Relaxed surfaces of Ni2CrWO8 (Pmma)

Miller indices refer to the conventional cell with roughly a = 6.2 Å, b = 5.6 Å, c = 8.3 Å. A slab's termination, or an adsorbate's site, needn't be the most stable one. Unless it was free, the lattice is the bulk crystal's, which may come from another functional.

A (210) slab (8 Cr, 16 Ni, 64 O and 8 W atoms), relaxed in r2SCAN with the first 40 atoms held:
96
Lattice="8.3492 0 0 0 12.7759 0 0 0 26.5962" pbc="T T F"
Cr 5.362 0.749 11.214
Ni 4.175 3.943 11.214
Cr 2.987 7.137 11.214
Ni 4.175 10.331 11.214
O 2.221 3.884 11.321
O 6.128 10.272 11.321
O 0.17 1.899 11.851
O 4.395 1.971 11.891
O 8.18 8.287 11.851
O 3.954 8.359 11.891
O 6.327 0.119 12.353
O 2.022 6.507 12.353
Ni 0 0 12.567
W 1.219 3.194 12.567
Ni 0 6.388 12.567
W 7.131 9.582 12.567
O 6.327 6.269 12.782
O 2.022 12.657 12.782
O 4.395 4.417 13.244
O 3.954 10.805 13.244
O 0.17 4.489 13.284
O 8.18 10.877 13.284
O 2.221 2.504 13.814
O 6.128 8.892 13.814
Ni 4.175 2.445 13.921
Cr 5.362 5.639 13.921
Ni 4.175 8.833 13.921
Cr 2.987 12.027 13.921
O 6.128 2.386 14.027
O 2.221 8.774 14.027
O 8.18 0.402 14.557
O 3.954 0.473 14.597
O 0.17 6.79 14.557
O 4.395 6.861 14.597
O 6.327 5.009 15.059
O 2.022 11.397 15.059
W 7.131 1.697 15.274
Ni 0 4.891 15.274
W 1.219 8.085 15.274
Ni 0 11.279 15.274
O 2.467 2.726 7.121
O 5.882 9.114 7.121
O 4.139 0.974 8.188
O 4.21 7.362 8.188
O 6.135 5.269 8.422
O 2.214 11.657 8.422
Cr 3.092 2.248 8.476
Cr 5.257 8.636 8.476
Ni 4.251 5.535 8.717
Ni 4.098 11.923 8.717
O 8.149 3.335 9.209
O 3.903 3.621 9.182
O 0.2 9.723 9.208
O 4.447 10.009 9.182
O 1.916 1.679 9.482
O 6.433 8.067 9.482
W 7.141 4.682 9.759
W 1.208 11.07 9.759
Ni 0.011 1.534 9.901
Ni 8.338 7.922 9.901
O 6.344 1.322 10.06
O 2.005 7.71 10.06
O 8.171 6.003 10.501
O 0.178 12.391 10.501
O 3.968 5.888 10.607
O 4.381 12.276 10.607
O 6.114 4.057 11.026
O 2.235 10.445 11.026
O 1.985 4.712 15.472
O 6.364 11.1 15.472
O 3.937 2.832 15.932
O 4.412 9.22 15.932
O 8.181 3.008 15.957
O 0.169 9.396 15.957
Ni 4.132 0.844 16.522
O 6.085 1.067 16.528
Ni 4.217 7.232 16.522
O 2.264 7.455 16.528
Cr 3.022 4.124 16.579
Cr 5.327 10.513 16.579
O 4.01 5.336 17.043
O 4.339 11.724 17.043
O 2.352 0.772 17.16
O 5.996 7.16 17.16
O 8.216 5.262 17.322
O 0.133 11.65 17.322
Ni 0.254 3.414 17.848
Ni 8.095 9.802 17.848
O 2.149 3.608 17.871
O 6.2 9.996 17.871
W 1.047 0.219 18.213
W 7.302 6.607 18.213
O 0.027 1.675 18.541
O 8.322 8.063 18.541
O 6.701 5.964 19.68
O 1.647 12.352 19.681

A (211) slab (8 Cr, 16 Ni, 64 O and 8 W atoms), relaxed in r2SCAN:
96
Lattice="10.0474 0 0 3.8286 11.1603 0 0 0 26.204" pbc="T T F"
O 10.025 0.716 7.132
O 5.054 0.533 7.401
O 5.993 10.589 8.459
O 10.444 7.92 8.571
W 0.558 0.178 8.652
O 9.493 5.114 8.73
O 5.295 7.802 8.744
O 10.881 10.76 8.833
Cr 5.509 0.173 8.857
O 4.322 5.253 8.917
Ni 6.821 9.022 9.231
Ni 10.205 3.491 9.424
Ni 11.807 9.107 9.36
O 13.423 10.081 9.37
Ni 4.928 3.529 9.482
W 9.527 6.739 9.503
O 8.415 10.121 9.483
Cr 4.439 6.749 9.647
O 0.589 1.643 9.817
O 5.405 1.655 9.814
O 6.708 4.197 9.845
O 7.842 7.331 9.867
O 1.81 4.228 10.038
O 2.887 7.362 9.978
O 5.268 6.541 11.033
O 10.346 6.53 11.031
O 9.199 3.381 11.121
O 6.328 9.125 11.17
O 3.352 0.767 11.336
O 4.084 3.449 11.256
O 11.368 9.221 11.301
O 8.388 0.645 11.419
W 7.495 3.944 11.397
Cr 2.488 3.977 11.5
Ni 5.022 1.686 11.814
Ni 10.061 1.672 11.806
Ni 6.965 7.302 11.761
Ni 11.964 7.325 11.807
O 1.649 2.819 12.246
W 6.367 10.637 12.174
Cr 11.398 10.655 12.213
O 6.653 2.707 12.278
O 2.475 5.4 12.396
O 7.515 5.446 12.401
O 5.984 0.011 12.531
O 0.846 0.002 12.566
O 8.638 8.07 12.6
O 3.535 8.15 12.557
O 6.092 7.292 13.638
O 7.232 10.304 13.647
O 12.176 10.384 13.604
O 11.001 7.283 13.673
O 9.471 1.848 13.803
O 4.463 1.894 13.808
O 10.332 4.587 13.926
O 5.289 4.475 13.958
W 4.4 7.818 14.03
Cr 9.416 7.799 13.991
Ni 6.924 5.622 14.398
Ni 11.964 5.608 14.39
Ni 8.85 11.129 14.397
Ni 13.849 11.152 14.443
Cr 4.45 3.317 14.704
W 9.49 3.35 14.807
O 8.598 6.649 14.785
O 2.854 3.845 14.948
O 3.586 6.527 14.868
O 9.446 9.234 14.903
O 4.438 9.33 15.034
O 7.786 3.913 15.083
O 1.67 0.754 15.171
O 6.639 0.765 15.173
O 5.128 3.067 16.166
O 7.88 11.093 16.226
O 12.972 11.124 16.337
O 10.277 3.097 16.359
O 11.581 5.64 16.39
O 6.349 5.651 16.387
Cr 2.499 0.546 16.557
W 7.458 0.556 16.701
Ni 2.01 3.766 16.722
O 12.399 8.334 16.721
Ni 6.781 3.803 16.78
O 7.391 8.373 16.834
Ni 9.007 9.347 16.844
Ni 3.945 9.433 16.973
O 2.616 2.042 17.287
Cr 11.476 7.121 17.347
O 9.933 7.694 17.371
O 7.492 2.18 17.474
O 5.472 10.653 17.46
W 6.38 7.116 17.552
O 10.37 10.534 17.633
O 4.774 7.866 17.745
O 11.931 6.762 18.804
O 6.96 6.578 19.072

A (101) slab (6 Cr, 12 Ni, 48 O and 6 W atoms), relaxed in r2SCAN with the first 33 atoms held:
72
Lattice="5.5894 0 0 0 10.3908 0 0 0 29.5009" pbc="T T F"
Cr 0 5.229 11.615
O 0 6.779 12.086
O 0 1.479 12.163
O 1.397 4.452 12.191
O 4.193 4.452 12.191
O 2.795 1.857 12.34
O 1.315 9.334 12.423
O 4.275 9.334 12.423
O 2.795 6.838 12.499
W 2.795 8.491 13.047
Ni 0 0 13.564
Ni 2.795 5.195 13.564
W 2.795 1.9 14.082
O 2.795 3.553 14.63
O 1.315 1.057 14.706
O 4.275 1.057 14.706
O 2.795 8.534 14.789
O 1.397 5.939 14.938
O 4.193 5.939 14.938
O 0 3.612 15.043
O 0 8.912 14.966
Cr 0 5.161 15.514
Ni 0 1.841 16.05
Ni 2.795 7.037 16.05
Cr 0 8.912 16.585
O 0 0.07 17.056
O 0 5.161 17.134
O 1.397 8.134 17.161
O 4.193 8.134 17.161
O 2.795 5.539 17.31
O 1.315 2.625 17.393
O 4.275 2.625 17.393
O 2.795 0.129 17.47
O 2.795 8.403 7.204
O 2.795 3.09 7.458
O 1.36 5.724 7.516
O 4.229 5.724 7.516
W 2.795 4.815 8.02
Ni 0 6.562 8.624
Ni 2.795 1.733 8.75
W 2.795 8.592 8.897
O 2.795 10.323 9.27
O 1.29 7.82 9.602
O 4.299 7.82 9.602
O 2.795 4.807 9.777
O 1.388 2.299 10.001
O 4.201 2.299 10.001
O 0 5.184 10.004
O 0 10.346 10.05
Cr 0 1.49 10.553
Ni 0 8.551 11.016
Ni 2.795 3.406 11.109
W 2.795 1.785 18.01
Ni 0 3.677 18.506
Ni 2.795 8.887 18.587
W 2.795 5.582 19.051
O 2.795 7.225 19.618
O 2.795 1.859 19.745
O 1.319 4.728 19.665
O 4.271 4.728 19.665
O 0 2.241 19.862
O 1.431 9.559 20.053
O 4.159 9.559 20.053
O 0 7.208 20.501
Cr 0 8.858 20.703
Ni 2.795 0.423 21.045
Ni 0 5.337 20.988
Cr 0 2.178 21.492
O 1.34 1.359 21.983
O 4.25 1.359 21.983
O 0 3.778 22.03
O 0 9.154 22.234

A (201) slab (8 Cr, 16 Ni, 64 O and 8 W atoms), relaxed in r2SCAN with the first 47 atoms held:
96
Lattice="5.5894 0 0 0 17.8072 0 0 0 28.9657" pbc="T T F"
O 2.795 14.692 11.813
O 0 6.018 11.86
W 2.795 9.509 11.954
O 1.315 8.526 12.319
O 4.275 8.526 12.319
Ni 2.795 3.915 12.378
Ni 2.795 12.818 12.378
O 1.315 17.111 12.437
O 4.275 17.111 12.437
W 2.795 16.127 12.801
O 0 1.811 12.895
O 2.795 10.944 12.942
O 2.795 2.125 13.17
Cr 0 5.566 13.415
O 0 10.885 13.355
Ni 0 0 13.828
O 1.397 4.659 13.751
O 4.193 4.659 13.751
Ni 0 8.904 13.828
O 1.397 13.148 13.904
O 4.193 13.148 13.904
Cr 0 12.241 14.24
O 0 6.922 14.3
O 2.795 15.682 14.485
O 2.795 6.863 14.713
O 0 15.996 14.76
W 2.795 1.68 14.855
O 1.315 0.696 15.219
O 4.275 0.696 15.219
Ni 2.795 4.989 15.278
O 1.315 9.282 15.337
O 4.275 9.282 15.337
Ni 2.795 13.893 15.278
W 2.795 8.298 15.701
O 2.795 3.115 15.842
O 0 11.789 15.795
O 2.795 12.103 16.071
O 0 3.056 16.256
Cr 0 15.544 16.315
Ni 0 1.074 16.728
Ni 0 9.978 16.728
O 1.397 14.637 16.651
O 4.193 14.637 16.651
O 1.397 5.319 16.805
O 4.193 5.319 16.805
Cr 0 4.412 17.141
O 0 16.9 17.2
O 2.795 17.247 6.952
W 2.795 17.366 8.653
O 2.795 4.773 8.789
O 0 13.289 8.82
Ni 0 15.134 8.955
O 2.795 1.252 9.166
O 1.31 16.525 9.302
O 4.279 16.525 9.302
Ni 2.795 3.091 9.599
O 1.362 7.26 9.663
O 4.227 7.26 9.663
W 2.795 6.242 9.865
O 2.795 9.942 10.301
O 0 0.963 10.424
Cr 0 13.206 10.514
Ni 0 16.885 10.902
O 1.402 3.183 11.01
O 4.187 3.183 11.01
Ni 0 7.727 10.977
O 0 14.842 10.962
O 1.328 12.48 11.073
O 4.261 12.48 11.073
Cr 0 2.29 11.351
O 2.795 5.651 11.518
O 2.795 7.917 17.401
O 0 8.213 17.614
W 2.795 11.624 17.744
O 2.795 16.779 17.775
O 1.376 1.376 18.142
O 4.214 1.376 18.142
Ni 2.795 6.118 18.134
O 1.312 10.661 18.135
O 4.277 10.661 18.135
Ni 2.795 14.892 18.097
W 2.795 0.486 18.665
O 0 4.054 18.665
O 2.795 13.05 18.744
Cr 0 7.629 19.132
O 1.337 6.704 19.347
O 4.253 6.704 19.347
Ni 0 10.758 19.593
O 0 12.7 19.844
O 1.399 15.09 19.769
O 4.191 15.09 19.769
O 0 9 20.151
Cr 0 14.271 20.331
O 2.795 0.022 20.465
Ni 2.795 16.023 20.644
O 0 14.337 21.897
